Relaxed structures from a DFT study of Ti(N(CH3)2)Cl adsorbed on Al-terminated γ-TiAl(110)

They can include metastable forms and reference structures, such as a clean host or a free molecule. Learned potentials proposed many of the starting structures, and made any amorphous part.

A slab (Al48C2ClH6NTi37, net moment 0.4 μB), relaxed in rev-vdW-DF2 with the first 48 atoms held:
95
Lattice="12.1905 0 0 -4.0635 11.2331 0 0 0 25" pbc="T T F"
Al 0 1.404 6
Al 4.064 1.404 6
Al 8.127 1.404 6
Al 0 4.212 6
Al 4.064 4.212 6
Al 8.127 4.212 6
Al 0 7.021 6
Al 4.064 7.021 6
Al 8.127 7.021 6
Al 0 9.829 6
Al 4.064 9.829 6
Al 8.127 9.829 6
Ti 2.032 0 7.404
Ti 6.095 0 7.404
Ti 10.159 0 7.404
Ti 2.032 2.808 7.404
Ti 6.095 2.808 7.404
Ti 10.159 2.808 7.404
Ti -2.032 5.617 7.404
Ti 2.032 5.617 7.404
Ti 6.095 5.617 7.404
Ti -2.032 8.425 7.404
Ti 2.032 8.425 7.404
Ti 6.095 8.425 7.404
Al 0 1.404 8.808
Al 4.064 1.404 8.808
Al 8.127 1.404 8.808
Al 0 4.212 8.808
Al 4.064 4.212 8.808
Al 8.127 4.212 8.808
Al 0 7.021 8.808
Al 4.064 7.021 8.808
Al 8.127 7.021 8.808
Al 0 9.829 8.808
Al 4.064 9.829 8.808
Al 8.127 9.829 8.808
Ti 2.032 0 10.212
Ti 6.095 0 10.212
Ti 10.159 0 10.212
Ti 2.032 2.808 10.212
Ti 6.095 2.808 10.212
Ti 10.159 2.808 10.212
Ti -2.032 5.617 10.212
Ti 2.032 5.617 10.212
Ti 6.095 5.617 10.212
Ti -2.032 8.425 10.212
Ti 2.032 8.425 10.212
Ti 6.095 8.425 10.212
Al 0.002 1.409 11.639
Al 4.066 1.414 11.623
Al 8.114 1.4 11.625
Al -0.003 4.203 11.636
Al 4.066 4.219 11.633
Al 8.125 4.209 11.629
Al -0.002 7.014 11.633
Al 4.067 7.03 11.637
Al 8.129 7.024 11.628
Al -0.004 9.817 11.625
Al 4.062 9.824 11.646
Al 8.14 9.832 11.638
Ti 2.05 2.806 13.047
Ti 6.104 2.804 13.048
Ti 2.03 5.615 13.045
Ti 6.092 5.634 13.037
Ti 10.163 5.593 13.033
Ti -1.977 11.231 13.031
Ti 1.979 11.232 13.028
Ti 10.158 0.001 13.06
Ti 10.125 2.783 13.068
Ti -2.038 8.426 13.054
Ti 2.017 8.427 13.053
Ti 6.122 8.451 13.075
Al 8.112 4.22 14.349
Al 8.145 6.992 14.333
Al 0.042 1.421 14.359
Al 4.074 1.412 14.372
Al 8.038 1.409 14.43
Al 0.003 4.201 14.357
Al 4.073 4.219 14.358
Al -0.009 7.011 14.36
Al 4.057 7.029 14.356
Al -0.014 9.82 14.378
Al 4.018 9.83 14.391
Al 8.235 9.795 14.525
Ti 6.154 11.22 15.674
N 7.706 10.044 16.435
H 6.225 8.515 16.548
H 1.149 0.205 16.762
Cl 8.749 1.306 16.919
C 7.058 8.922 17.143
H 7.775 8.095 17.314
C -3.452 10.644 17.3
H -2.715 9.878 17.605
H 6.674 9.246 18.128
H -3.896 11.074 18.216

A slab (Al48C2ClH6NTi37, net moment 0.4 μB), relaxed in rev-vdW-DF2 with the first 48 atoms held:
95
Lattice="12.1905 0 0 -4.0635 11.2331 0 0 0 25" pbc="T T F"
Al 0 1.404 6
Al 4.064 1.404 6
Al 8.127 1.404 6
Al 0 4.212 6
Al 4.064 4.212 6
Al 8.127 4.212 6
Al 0 7.021 6
Al 4.064 7.021 6
Al 8.127 7.021 6
Al 0 9.829 6
Al 4.064 9.829 6
Al 8.127 9.829 6
Ti 2.032 0 7.404
Ti 6.095 0 7.404
Ti 10.159 0 7.404
Ti 2.032 2.808 7.404
Ti 6.095 2.808 7.404
Ti 10.159 2.808 7.404
Ti -2.032 5.617 7.404
Ti 2.032 5.617 7.404
Ti 6.095 5.617 7.404
Ti -2.032 8.425 7.404
Ti 2.032 8.425 7.404
Ti 6.095 8.425 7.404
Al 0 1.404 8.808
Al 4.064 1.404 8.808
Al 8.127 1.404 8.808
Al 0 4.212 8.808
Al 4.064 4.212 8.808
Al 8.127 4.212 8.808
Al 0 7.021 8.808
Al 4.064 7.021 8.808
Al 8.127 7.021 8.808
Al 0 9.829 8.808
Al 4.064 9.829 8.808
Al 8.127 9.829 8.808
Ti 2.032 0 10.212
Ti 6.095 0 10.212
Ti 10.159 0 10.212
Ti 2.032 2.808 10.212
Ti 6.095 2.808 10.212
Ti 10.159 2.808 10.212
Ti -2.032 5.617 10.212
Ti 2.032 5.617 10.212
Ti 6.095 5.617 10.212
Ti -2.032 8.425 10.212
Ti 2.032 8.425 10.212
Ti 6.095 8.425 10.212
Al 0.003 1.414 11.637
Al 4.065 1.407 11.628
Al 8.125 1.398 11.633
Al -0.001 4.207 11.646
Al 4.077 4.215 11.638
Al 8.123 4.201 11.625
Al -0.013 7.017 11.625
Al 4.066 7.026 11.638
Al 8.13 7.03 11.623
Al -0.002 9.826 11.629
Al 4.061 9.819 11.636
Al 8.13 9.836 11.633
Ti 2.029 0.018 13.037
Ti 10.157 -0.001 13.045
Ti 6.151 5.615 13.031
Ti 10.106 5.615 13.028
Ti -2.023 8.421 13.048
Ti 6.113 8.423 13.047
Ti 2.036 11.21 13.033
Ti 2.059 2.835 13.076
Ti 6.089 2.81 13.054
Ti 10.144 2.811 13.053
Ti 2.031 5.618 13.06
Ti 1.998 8.399 13.068
Al 4.082 1.376 14.333
Al -0.015 9.837 14.349
Al -0.006 1.412 14.356
Al 8.118 1.394 14.36
Al -0.045 4.213 14.391
Al 8.113 4.203 14.378
Al -0.089 7.025 14.43
Al 4.106 7.039 14.358
Al 8.137 7.029 14.372
Al 4.067 9.818 14.357
Al 8.136 9.836 14.358
Al 4.173 4.18 14.525
Ti 2.09 5.604 15.674
N 3.646 4.432 16.435
H 2.174 2.894 16.555
H 5.207 5.837 16.758
Cl 0.623 6.923 16.919
C 3.006 3.307 17.147
H 3.728 2.485 17.317
C 4.676 5.04 17.298
H 5.419 4.279 17.602
H 2.624 3.631 18.132
H 4.231 5.467 18.214

A slab (Al48C2ClH6NTi37, net moment 0.4 μB), relaxed in rev-vdW-DF2 with the first 48 atoms held:
95
Lattice="12.1905 0 0 -4.0635 11.2331 0 0 0 25" pbc="T T F"
Al 0 1.404 6
Al 4.064 1.404 6
Al 8.127 1.404 6
Al 0 4.212 6
Al 4.064 4.212 6
Al 8.127 4.212 6
Al 0 7.021 6
Al 4.064 7.021 6
Al 8.127 7.021 6
Al 0 9.829 6
Al 4.064 9.829 6
Al 8.127 9.829 6
Ti 2.032 0 7.404
Ti 6.095 0 7.404
Ti 10.159 0 7.404
Ti 2.032 2.808 7.404
Ti 6.095 2.808 7.404
Ti 10.159 2.808 7.404
Ti -2.032 5.617 7.404
Ti 2.032 5.617 7.404
Ti 6.095 5.617 7.404
Ti -2.032 8.425 7.404
Ti 2.032 8.425 7.404
Ti 6.095 8.425 7.404
Al 0 1.404 8.808
Al 4.064 1.404 8.808
Al 8.127 1.404 8.808
Al 0 4.212 8.808
Al 4.064 4.212 8.808
Al 8.127 4.212 8.808
Al 0 7.021 8.808
Al 4.064 7.021 8.808
Al 8.127 7.021 8.808
Al 0 9.829 8.808
Al 4.064 9.829 8.808
Al 8.127 9.829 8.808
Ti 2.032 0 10.212
Ti 6.095 0 10.212
Ti 10.159 0 10.212
Ti 2.032 2.808 10.212
Ti 6.095 2.808 10.212
Ti 10.159 2.808 10.212
Ti -2.032 5.617 10.212
Ti 2.032 5.617 10.212
Ti 6.095 5.617 10.212
Ti -2.032 8.425 10.212
Ti 2.032 8.425 10.212
Ti 6.095 8.425 10.212
Al -0.003 1.395 11.637
Al 4.066 1.41 11.633
Al 8.125 1.401 11.628
Al -0.003 4.206 11.633
Al 4.066 4.222 11.636
Al 8.129 4.215 11.629
Al -0.003 7.011 11.623
Al 4.062 7.016 11.639
Al 8.14 7.024 11.624
Al 0.003 9.841 11.625
Al 4.05 9.826 11.639
Al 8.129 9.835 11.646
Ti 2.034 2.81 13.045
Ti 6.091 2.832 13.033
Ti 10.161 2.79 13.037
Ti 2.013 5.619 13.047
Ti 10.149 5.62 13.047
Ti -1.981 8.427 13.028
Ti 1.975 8.427 13.032
Ti 6.13 5.643 13.068
Ti 6.1 8.423 13.061
Ti -2.017 11.231 13.053
Ti 2.038 11.231 13.054
Ti 6.069 11.206 13.075
Al 8.108 1.432 14.333
Al 8.142 4.205 14.349
Al 0.007 1.397 14.356
Al 4.072 1.414 14.36
Al -0.01 4.205 14.357
Al 4.061 4.224 14.357
Al -0.012 7.013 14.372
Al 4.021 7.004 14.357
Al 8.216 7.015 14.431
Al 0.013 9.838 14.378
Al 8.172 9.829 14.392
Al 3.953 9.861 14.525
Ti 6.036 8.436 15.674
N 4.48 9.611 16.434
H 5.94 11.16 16.553
H 2.923 8.202 16.757
Cl 7.504 7.118 16.92
C 5.115 10.738 17.147
H 8.45 0.32 17.326
C 3.453 8.998 17.298
H 2.71 9.757 17.605
H 5.506 10.414 18.129
H 3.902 8.569 18.212
